Relaxed structures: P63/mmc MoSe2(0001) on F-43m ZnSe(110)

10 cells of MoSe2(0001) on 4 of ZnSe(110), with [1-100] along [001]; the film is strained by −1.5% and −3.5% in the plane and +1.7% along its normal. The learned potential PET-MAD placed the film on the substrate, for up to three pairs of terminations. DFT then relaxed up to 6 Å on each side of the interface, with the rest of the substrate held and the rest of the film rigid, and the same atoms of each slab alone.

The strained slab of P63/mmc MoSe2(0001) alone (40 Mo and 80 Se atoms), relaxed in r2SCAN+rVV10:
120
Lattice="0 5.6447 0 -15.9657 0 0 0 0 38.4" pbc="T T F"
Se -13.939 0.128 7.519
Se -10.746 0.128 7.519
Se -7.553 0.128 7.519
Se -4.36 0.128 7.519
Se -1.167 0.128 7.519
Se -15.536 2.95 7.519
Se -12.342 2.95 7.519
Se -9.149 2.95 7.519
Se -5.957 2.95 7.52
Se -2.764 2.951 7.519
Mo -13.939 2.003 9.203
Mo -10.746 2.003 9.204
Mo -7.553 2.003 9.204
Mo -4.359 2.003 9.204
Mo -1.167 2.003 9.204
Mo -15.535 4.825 9.203
Mo -12.342 4.825 9.203
Mo -9.149 4.825 9.204
Mo -5.956 4.825 9.204
Mo -2.763 4.825 9.204
Se -13.939 0.128 10.89
Se -10.746 0.128 10.89
Se -7.553 0.128 10.89
Se -4.36 0.128 10.89
Se -1.166 0.128 10.89
Se -15.536 2.95 10.89
Se -12.343 2.951 10.89
Se -9.15 2.951 10.89
Se -5.956 2.951 10.89
Se -2.763 2.951 10.89
Se -13.942 2.017 14.173
Se -10.749 2.017 14.173
Se -7.556 2.017 14.173
Se -4.362 2.017 14.173
Se -1.169 2.017 14.173
Se -15.538 4.839 14.173
Se -12.345 4.839 14.173
Se -9.152 4.839 14.173
Se -5.959 4.839 14.173
Se -2.766 4.839 14.173
Mo -13.942 0.142 15.859
Mo -10.749 0.142 15.859
Mo -7.556 0.142 15.859
Mo -4.362 0.142 15.859
Mo -1.169 0.142 15.859
Mo -15.538 2.964 15.859
Mo -12.345 2.964 15.859
Mo -9.152 2.964 15.859
Mo -5.959 2.964 15.859
Mo -2.766 2.964 15.859
Se -13.941 2.016 17.546
Se -10.748 2.016 17.546
Se -7.555 2.016 17.546
Se -4.362 2.016 17.546
Se -1.169 2.016 17.546
Se -15.538 4.839 17.546
Se -12.345 4.839 17.546
Se -9.152 4.839 17.546
Se -5.959 4.839 17.546
Se -2.765 4.839 17.546
Se -13.945 0.134 20.849
Se -10.752 0.134 20.849
Se -7.559 0.134 20.849
Se -4.366 0.134 20.849
Se -1.173 0.134 20.849
Se -15.542 2.956 20.849
Se -12.348 2.956 20.849
Se -9.155 2.956 20.849
Se -5.962 2.956 20.849
Se -2.769 2.956 20.849
Mo -13.945 2.009 22.535
Mo -10.752 2.009 22.535
Mo -7.559 2.009 22.535
Mo -4.366 2.009 22.535
Mo -1.173 2.009 22.535
Mo -15.542 4.831 22.535
Mo -12.349 4.831 22.535
Mo -9.156 4.831 22.535
Mo -5.963 4.831 22.535
Mo -2.769 4.831 22.535
Se -13.945 0.134 24.221
Se -10.752 0.134 24.221
Se -7.558 0.134 24.221
Se -4.365 0.134 24.221
Se -1.172 0.134 24.221
Se -15.541 2.957 24.221
Se -12.348 2.957 24.221
Se -9.155 2.957 24.221
Se -5.962 2.957 24.221
Se -2.769 2.957 24.221
Se -13.942 2.033 27.526
Se -10.749 2.033 27.526
Se -7.556 2.033 27.526
Se -4.363 2.033 27.526
Se -1.169 2.033 27.526
Se -15.539 4.856 27.526
Se -12.345 4.856 27.526
Se -9.152 4.856 27.526
Se -5.959 4.856 27.526
Se -2.766 4.856 27.526
Mo -13.941 0.16 29.202
Mo -10.748 0.16 29.202
Mo -7.555 0.16 29.202
Mo -4.362 0.16 29.202
Mo -1.169 0.16 29.202
Mo -15.538 2.983 29.202
Mo -12.345 2.983 29.202
Mo -9.151 2.983 29.202
Mo -5.958 2.983 29.202
Mo -2.765 2.983 29.202
Se -13.939 2.035 30.885
Se -10.746 2.035 30.885
Se -7.553 2.035 30.885
Se -4.359 2.035 30.885
Se -1.166 2.035 30.885
Se -15.536 4.857 30.885
Se -12.342 4.857 30.885
Se -9.149 4.857 30.885
Se -5.956 4.857 30.885
Se -2.763 4.857 30.885
